Relaxed structures from a DFT study of H2 adsorbed on Al-terminated RuAl(100) precovered with 7.4 Al per nm²

They can include metastable forms and reference structures, such as a clean host or a free molecule. Learned potentials proposed many of the starting structures, and made any amorphous part.

A slab (Al56H2Ru36), relaxed in rev-vdW-DF2 with the first 48 atoms held:
94
Lattice="10.7907 0 0 -4.1503 9.9606 0 0 0 27.5" pbc="T T F"
Al 0 0 6
Al 4.15 0.83 6
Al 8.3 1.66 6
Al 1.66 2.49 6
Al 5.81 3.32 6
Al -0.83 4.15 6
Al 3.32 4.98 6
Al 7.471 5.81 6
Al 0.83 6.64 6
Al 4.98 7.471 6
Al -1.66 8.3 6
Al 2.49 9.131 6
Ru 2.075 0.415 7.496
Ru 6.225 1.245 7.496
Ru -0.415 2.075 7.496
Ru 3.735 2.905 7.496
Ru 7.886 3.735 7.496
Ru 1.245 4.565 7.496
Ru 5.395 5.395 7.496
Ru -1.245 6.225 7.496
Ru 2.905 7.056 7.496
Ru 7.055 7.886 7.496
Ru 0.415 8.716 7.496
Ru 4.565 9.546 7.496
Al 0 0 8.993
Al 4.15 0.83 8.993
Al 8.3 1.66 8.993
Al 1.66 2.49 8.993
Al 5.81 3.32 8.993
Al -0.83 4.15 8.993
Al 3.32 4.98 8.993
Al 7.471 5.81 8.993
Al 0.83 6.64 8.993
Al 4.98 7.471 8.993
Al -1.66 8.3 8.993
Al 2.49 9.131 8.993
Ru 2.075 0.415 10.489
Ru 6.225 1.245 10.489
Ru -0.415 2.075 10.489
Ru 3.735 2.905 10.489
Ru 7.886 3.735 10.489
Ru 1.245 4.565 10.489
Ru 5.395 5.395 10.489
Ru -1.245 6.225 10.489
Ru 2.905 7.056 10.489
Ru 7.055 7.886 10.489
Ru 0.415 8.716 10.489
Ru 4.565 9.546 10.489
Al 4.143 0.835 11.973
Al 8.306 1.668 11.962
Al 1.673 2.482 11.989
Al 5.803 3.33 11.979
Al -0.83 4.15 11.955
Al 3.327 4.97 11.979
Al 7.458 5.819 11.988
Al 0.825 6.632 11.962
Al 4.988 7.466 11.973
Al -1.672 8.303 11.979
Al 2.49 9.131 11.956
Al -4.138 9.958 11.98
Ru 6.245 1.263 13.49
Ru -0.417 2.087 13.511
Ru 7.897 3.738 13.51
Ru 1.233 4.563 13.511
Ru -1.243 6.213 13.51
Ru 2.885 7.037 13.49
Ru 0.406 8.69 13.49
Ru 4.574 9.571 13.49
Ru 2.07 0.408 13.56
Ru 3.74 2.913 13.56
Ru 5.391 5.388 13.56
Ru 7.061 7.893 13.559
Al 2.49 9.131 14.74
Al 4.189 0.804 14.757
Al -0.83 4.15 14.787
Al 4.941 7.496 14.757
Al -0.025 0.06 14.87
Al 8.317 1.685 14.87
Al 1.629 2.511 14.876
Al 5.875 3.321 14.87
Al 3.255 4.98 14.87
Al 7.501 5.79 14.876
Al 0.813 6.616 14.87
Al -1.636 8.24 14.87
Al 2.226 0.348 16.64
Al 3.855 2.792 16.64
Al 5.276 5.509 16.64
Al 6.905 7.952 16.64
Al 6.217 1.134 16.662
Al 2.913 7.167 16.662
Al 0.515 8.766 16.662
Al 4.465 9.495 16.662
H -0.553 3.952 17.87
H -1.14 4.427 17.851

A slab (Al56H2Ru36), relaxed in rev-vdW-DF2 with the first 48 atoms held:
94
Lattice="10.7907 0 0 -4.1503 9.9606 0 0 0 27.5" pbc="T T F"
Al 0 0 6
Al 4.15 0.83 6
Al 8.3 1.66 6
Al 1.66 2.49 6
Al 5.81 3.32 6
Al -0.83 4.15 6
Al 3.32 4.98 6
Al 7.471 5.81 6
Al 0.83 6.64 6
Al 4.98 7.471 6
Al -1.66 8.3 6
Al 2.49 9.131 6
Ru 2.075 0.415 7.496
Ru 6.225 1.245 7.496
Ru -0.415 2.075 7.496
Ru 3.735 2.905 7.496
Ru 7.886 3.735 7.496
Ru 1.245 4.565 7.496
Ru 5.395 5.395 7.496
Ru -1.245 6.225 7.496
Ru 2.905 7.056 7.496
Ru 7.055 7.886 7.496
Ru 0.415 8.716 7.496
Ru 4.565 9.546 7.496
Al 0 0 8.993
Al 4.15 0.83 8.993
Al 8.3 1.66 8.993
Al 1.66 2.49 8.993
Al 5.81 3.32 8.993
Al -0.83 4.15 8.993
Al 3.32 4.98 8.993
Al 7.471 5.81 8.993
Al 0.83 6.64 8.993
Al 4.98 7.471 8.993
Al -1.66 8.3 8.993
Al 2.49 9.131 8.993
Ru 2.075 0.415 10.489
Ru 6.225 1.245 10.489
Ru -0.415 2.075 10.489
Ru 3.735 2.905 10.489
Ru 7.886 3.735 10.489
Ru 1.245 4.565 10.489
Ru 5.395 5.395 10.489
Ru -1.245 6.225 10.489
Ru 2.905 7.056 10.489
Ru 7.055 7.886 10.489
Ru 0.415 8.716 10.489
Ru 4.565 9.546 10.489
Al 4.143 0.835 11.973
Al 8.306 1.668 11.962
Al 1.673 2.482 11.988
Al 5.804 3.33 11.979
Al -0.83 4.15 11.955
Al 3.327 4.97 11.979
Al 7.458 5.819 11.988
Al 0.825 6.632 11.962
Al 4.988 7.466 11.973
Al -1.672 8.303 11.979
Al 2.49 9.131 11.957
Al -4.138 9.958 11.979
Ru 6.246 1.263 13.49
Ru -0.417 2.087 13.51
Ru 7.897 3.738 13.511
Ru 1.233 4.562 13.511
Ru -1.243 6.213 13.51
Ru 2.885 7.037 13.49
Ru 0.406 8.69 13.49
Ru 4.574 9.571 13.49
Ru 2.07 0.408 13.559
Ru 3.74 2.913 13.559
Ru 5.391 5.388 13.559
Ru 7.061 7.893 13.559
Al 2.49 9.131 14.741
Al 4.189 0.805 14.757
Al -0.83 4.15 14.787
Al 4.942 7.496 14.757
Al -0.024 0.06 14.87
Al 8.318 1.685 14.87
Al 1.63 2.51 14.876
Al 5.875 3.321 14.87
Al 3.256 4.979 14.87
Al 7.501 5.79 14.876
Al 0.813 6.615 14.87
Al -1.636 8.241 14.87
Al 2.226 0.349 16.641
Al 3.854 2.791 16.641
Al 5.276 5.51 16.641
Al 6.905 7.952 16.641
Al 6.217 1.134 16.661
Al 2.914 7.167 16.661
Al 0.514 8.767 16.662
Al 4.466 9.495 16.662
H -1.088 3.904 17.868
H -0.512 4.392 17.864

A slab (Al56H2Ru36), relaxed in rev-vdW-DF2 with the first 48 atoms held:
94
Lattice="10.7907 0 0 -4.1503 9.9606 0 0 0 27.5" pbc="T T F"
Al 0 0 6
Al 4.15 0.83 6
Al 8.3 1.66 6
Al 1.66 2.49 6
Al 5.81 3.32 6
Al -0.83 4.15 6
Al 3.32 4.98 6
Al 7.471 5.81 6
Al 0.83 6.64 6
Al 4.98 7.471 6
Al -1.66 8.3 6
Al 2.49 9.131 6
Ru 2.075 0.415 7.496
Ru 6.225 1.245 7.496
Ru -0.415 2.075 7.496
Ru 3.735 2.905 7.496
Ru 7.886 3.735 7.496
Ru 1.245 4.565 7.496
Ru 5.395 5.395 7.496
Ru -1.245 6.225 7.496
Ru 2.905 7.056 7.496
Ru 7.055 7.886 7.496
Ru 0.415 8.716 7.496
Ru 4.565 9.546 7.496
Al 0 0 8.993
Al 4.15 0.83 8.993
Al 8.3 1.66 8.993
Al 1.66 2.49 8.993
Al 5.81 3.32 8.993
Al -0.83 4.15 8.993
Al 3.32 4.98 8.993
Al 7.471 5.81 8.993
Al 0.83 6.64 8.993
Al 4.98 7.471 8.993
Al -1.66 8.3 8.993
Al 2.49 9.131 8.993
Ru 2.075 0.415 10.489
Ru 6.225 1.245 10.489
Ru -0.415 2.075 10.489
Ru 3.735 2.905 10.489
Ru 7.886 3.735 10.489
Ru 1.245 4.565 10.489
Ru 5.395 5.395 10.489
Ru -1.245 6.225 10.489
Ru 2.905 7.056 10.489
Ru 7.055 7.886 10.489
Ru 0.415 8.716 10.489
Ru 4.565 9.546 10.489
Al 4.143 0.835 11.973
Al 8.305 1.668 11.962
Al 1.673 2.482 11.988
Al 5.802 3.33 11.979
Al -0.83 4.15 11.955
Al 3.328 4.97 11.979
Al 7.458 5.819 11.988
Al 0.825 6.633 11.962
Al 4.987 7.466 11.973
Al -1.672 8.304 11.979
Al 2.49 9.131 11.957
Al -4.138 9.957 11.979
Ru 6.246 1.264 13.491
Ru -0.417 2.087 13.509
Ru 7.897 3.738 13.509
Ru 1.233 4.563 13.509
Ru -1.243 6.214 13.509
Ru 2.884 7.037 13.49
Ru 0.406 8.69 13.491
Ru 4.575 9.572 13.49
Ru 2.069 0.409 13.56
Ru 3.739 2.913 13.56
Ru 5.392 5.388 13.56
Ru 7.061 7.892 13.56
Al 2.491 9.13 14.74
Al 4.188 0.804 14.757
Al -0.83 4.15 14.79
Al 4.941 7.497 14.757
Al -0.024 0.059 14.87
Al 8.318 1.686 14.871
Al 1.628 2.511 14.878
Al 5.874 3.321 14.869
Al 3.256 4.98 14.87
Al 7.502 5.789 14.877
Al 0.813 6.614 14.871
Al -1.636 8.242 14.869
Al 2.225 0.349 16.641
Al 3.854 2.792 16.641
Al 5.276 5.509 16.641
Al 6.905 7.952 16.641
Al 6.218 1.134 16.66
Al 2.913 7.167 16.662
Al 0.515 8.765 16.66
Al 4.465 9.496 16.662
H 4.437 0.665 19.779
H 4.264 0.752 20.506

A slab (Al56H2Ru36), relaxed in rev-vdW-DF2 with the first 48 atoms held:
94
Lattice="10.7907 0 0 -4.1503 9.9606 0 0 0 27.5" pbc="T T F"
Al 0 0 6
Al 4.15 0.83 6
Al 8.3 1.66 6
Al 1.66 2.49 6
Al 5.81 3.32 6
Al -0.83 4.15 6
Al 3.32 4.98 6
Al 7.471 5.81 6
Al 0.83 6.64 6
Al 4.98 7.471 6
Al -1.66 8.3 6
Al 2.49 9.131 6
Ru 2.075 0.415 7.496
Ru 6.225 1.245 7.496
Ru -0.415 2.075 7.496
Ru 3.735 2.905 7.496
Ru 7.886 3.735 7.496
Ru 1.245 4.565 7.496
Ru 5.395 5.395 7.496
Ru -1.245 6.225 7.496
Ru 2.905 7.056 7.496
Ru 7.055 7.886 7.496
Ru 0.415 8.716 7.496
Ru 4.565 9.546 7.496
Al 0 0 8.993
Al 4.15 0.83 8.993
Al 8.3 1.66 8.993
Al 1.66 2.49 8.993
Al 5.81 3.32 8.993
Al -0.83 4.15 8.993
Al 3.32 4.98 8.993
Al 7.471 5.81 8.993
Al 0.83 6.64 8.993
Al 4.98 7.471 8.993
Al -1.66 8.3 8.993
Al 2.49 9.131 8.993
Ru 2.075 0.415 10.489
Ru 6.225 1.245 10.489
Ru -0.415 2.075 10.489
Ru 3.735 2.905 10.489
Ru 7.886 3.735 10.489
Ru 1.245 4.565 10.489
Ru 5.395 5.395 10.489
Ru -1.245 6.225 10.489
Ru 2.905 7.056 10.489
Ru 7.055 7.886 10.489
Ru 0.415 8.716 10.489
Ru 4.565 9.546 10.489
Al 4.143 0.835 11.973
Al 8.306 1.668 11.962
Al 1.673 2.482 11.988
Al 5.803 3.33 11.979
Al -0.83 4.15 11.955
Al 3.327 4.97 11.979
Al 7.458 5.819 11.988
Al 0.825 6.632 11.962
Al 4.988 7.466 11.973
Al -1.672 8.303 11.979
Al 2.49 9.131 11.956
Al -4.138 9.958 11.98
Ru 6.245 1.263 13.49
Ru -0.417 2.087 13.511
Ru 7.897 3.738 13.51
Ru 1.233 4.563 13.51
Ru -1.243 6.213 13.51
Ru 2.885 7.037 13.49
Ru 0.406 8.69 13.49
Ru 4.574 9.571 13.49
Ru 2.07 0.408 13.56
Ru 3.74 2.913 13.56
Ru 5.391 5.387 13.56
Ru 7.061 7.893 13.56
Al 2.49 9.131 14.74
Al 4.189 0.804 14.757
Al -0.83 4.15 14.787
Al 4.941 7.496 14.757
Al -0.025 0.06 14.87
Al 8.317 1.685 14.87
Al 1.629 2.511 14.876
Al 5.875 3.321 14.87
Al 3.255 4.98 14.87
Al 7.501 5.79 14.876
Al 0.813 6.616 14.87
Al -1.636 8.24 14.87
Al 2.226 0.348 16.64
Al 3.855 2.792 16.64
Al 5.276 5.509 16.64
Al 6.905 7.952 16.64
Al 6.217 1.134 16.662
Al 2.913 7.167 16.662
Al 0.515 8.766 16.662
Al 4.465 9.495 16.662
H -0.523 3.939 17.884
H -1.141 4.372 17.885

A slab (Al56H2Ru36), relaxed in rev-vdW-DF2 with the first 48 atoms held:
94
Lattice="10.7907 0 0 -4.1503 9.9606 0 0 0 27.5" pbc="T T F"
Al 0 0 6
Al 4.15 0.83 6
Al 8.3 1.66 6
Al 1.66 2.49 6
Al 5.81 3.32 6
Al -0.83 4.15 6
Al 3.32 4.98 6
Al 7.471 5.81 6
Al 0.83 6.64 6
Al 4.98 7.471 6
Al -1.66 8.3 6
Al 2.49 9.131 6
Ru 2.075 0.415 7.496
Ru 6.225 1.245 7.496
Ru -0.415 2.075 7.496
Ru 3.735 2.905 7.496
Ru 7.886 3.735 7.496
Ru 1.245 4.565 7.496
Ru 5.395 5.395 7.496
Ru -1.245 6.225 7.496
Ru 2.905 7.056 7.496
Ru 7.055 7.886 7.496
Ru 0.415 8.716 7.496
Ru 4.565 9.546 7.496
Al 0 0 8.993
Al 4.15 0.83 8.993
Al 8.3 1.66 8.993
Al 1.66 2.49 8.993
Al 5.81 3.32 8.993
Al -0.83 4.15 8.993
Al 3.32 4.98 8.993
Al 7.471 5.81 8.993
Al 0.83 6.64 8.993
Al 4.98 7.471 8.993
Al -1.66 8.3 8.993
Al 2.49 9.131 8.993
Ru 2.075 0.415 10.489
Ru 6.225 1.245 10.489
Ru -0.415 2.075 10.489
Ru 3.735 2.905 10.489
Ru 7.886 3.735 10.489
Ru 1.245 4.565 10.489
Ru 5.395 5.395 10.489
Ru -1.245 6.225 10.489
Ru 2.905 7.056 10.489
Ru 7.055 7.886 10.489
Ru 0.415 8.716 10.489
Ru 4.565 9.546 10.489
Al 4.143 0.835 11.973
Al 8.306 1.668 11.962
Al 1.673 2.482 11.988
Al 5.802 3.33 11.979
Al -0.83 4.15 11.955
Al 3.328 4.97 11.979
Al 7.458 5.819 11.988
Al 0.825 6.633 11.962
Al 4.987 7.466 11.973
Al -1.673 8.304 11.979
Al 2.49 9.13 11.957
Al -4.138 9.957 11.979
Ru 6.246 1.264 13.49
Ru -0.417 2.087 13.509
Ru 7.897 3.738 13.509
Ru 1.233 4.562 13.508
Ru -1.243 6.214 13.509
Ru 2.884 7.037 13.491
Ru 0.405 8.689 13.49
Ru 4.574 9.572 13.491
Ru 2.069 0.409 13.56
Ru 3.739 2.913 13.56
Ru 5.392 5.387 13.56
Ru 7.061 7.892 13.56
Al 2.489 9.131 14.739
Al 4.19 0.804 14.757
Al -0.83 4.15 14.79
Al 4.942 7.496 14.756
Al -0.024 0.059 14.869
Al 8.318 1.687 14.87
Al 1.628 2.511 14.878
Al 5.874 3.321 14.87
Al 3.256 4.979 14.869
Al 7.502 5.789 14.878
Al 0.812 6.614 14.87
Al -1.636 8.241 14.87
Al 2.226 0.349 16.641
Al 3.854 2.791 16.641
Al 5.275 5.508 16.641
Al 6.904 7.952 16.642
Al 6.218 1.133 16.663
Al 2.912 7.166 16.655
Al 0.515 8.765 16.663
Al 4.466 9.497 16.656
H 4.327 7.764 19.681
H 4.517 7.676 20.403

A slab (Al56H2Ru36), relaxed in rev-vdW-DF2 with the first 48 atoms held:
94
Lattice="10.7907 0 0 -4.1503 9.9606 0 0 0 27.5" pbc="T T F"
Al 0 0 6
Al 4.15 0.83 6
Al 8.3 1.66 6
Al 1.66 2.49 6
Al 5.81 3.32 6
Al -0.83 4.15 6
Al 3.32 4.98 6
Al 7.471 5.81 6
Al 0.83 6.64 6
Al 4.98 7.471 6
Al -1.66 8.3 6
Al 2.49 9.131 6
Ru 2.075 0.415 7.496
Ru 6.225 1.245 7.496
Ru -0.415 2.075 7.496
Ru 3.735 2.905 7.496
Ru 7.886 3.735 7.496
Ru 1.245 4.565 7.496
Ru 5.395 5.395 7.496
Ru -1.245 6.225 7.496
Ru 2.905 7.056 7.496
Ru 7.055 7.886 7.496
Ru 0.415 8.716 7.496
Ru 4.565 9.546 7.496
Al 0 0 8.993
Al 4.15 0.83 8.993
Al 8.3 1.66 8.993
Al 1.66 2.49 8.993
Al 5.81 3.32 8.993
Al -0.83 4.15 8.993
Al 3.32 4.98 8.993
Al 7.471 5.81 8.993
Al 0.83 6.64 8.993
Al 4.98 7.471 8.993
Al -1.66 8.3 8.993
Al 2.49 9.131 8.993
Ru 2.075 0.415 10.489
Ru 6.225 1.245 10.489
Ru -0.415 2.075 10.489
Ru 3.735 2.905 10.489
Ru 7.886 3.735 10.489
Ru 1.245 4.565 10.489
Ru 5.395 5.395 10.489
Ru -1.245 6.225 10.489
Ru 2.905 7.056 10.489
Ru 7.055 7.886 10.489
Ru 0.415 8.716 10.489
Ru 4.565 9.546 10.489
Al 4.143 0.835 11.973
Al 8.306 1.668 11.962
Al 1.673 2.482 11.988
Al 5.803 3.33 11.979
Al -0.83 4.15 11.955
Al 3.327 4.97 11.979
Al 7.458 5.819 11.988
Al 0.825 6.632 11.962
Al 4.988 7.466 11.973
Al -1.672 8.303 11.98
Al 2.49 9.131 11.956
Al -4.138 9.958 11.98
Ru 6.245 1.263 13.49
Ru -0.417 2.087 13.511
Ru 7.897 3.738 13.51
Ru 1.233 4.562 13.51
Ru -1.243 6.213 13.511
Ru 2.885 7.037 13.49
Ru 0.406 8.69 13.49
Ru 4.574 9.571 13.49
Ru 2.07 0.408 13.559
Ru 3.74 2.913 13.559
Ru 5.391 5.387 13.559
Ru 7.061 7.893 13.559
Al 2.49 9.131 14.74
Al 4.189 0.804 14.757
Al -0.83 4.15 14.787
Al 4.942 7.496 14.757
Al -0.024 0.06 14.87
Al 8.317 1.685 14.87
Al 1.63 2.511 14.876
Al 5.875 3.321 14.87
Al 3.255 4.98 14.87
Al 7.501 5.79 14.876
Al 0.814 6.615 14.87
Al -1.636 8.241 14.87
Al 2.226 0.349 16.64
Al 3.855 2.792 16.64
Al 5.276 5.509 16.64
Al 6.905 7.951 16.64
Al 6.217 1.134 16.662
Al 2.913 7.167 16.662
Al 0.515 8.766 16.662
Al 4.466 9.495 16.662
H -0.739 3.767 17.869
H -0.923 4.499 17.868
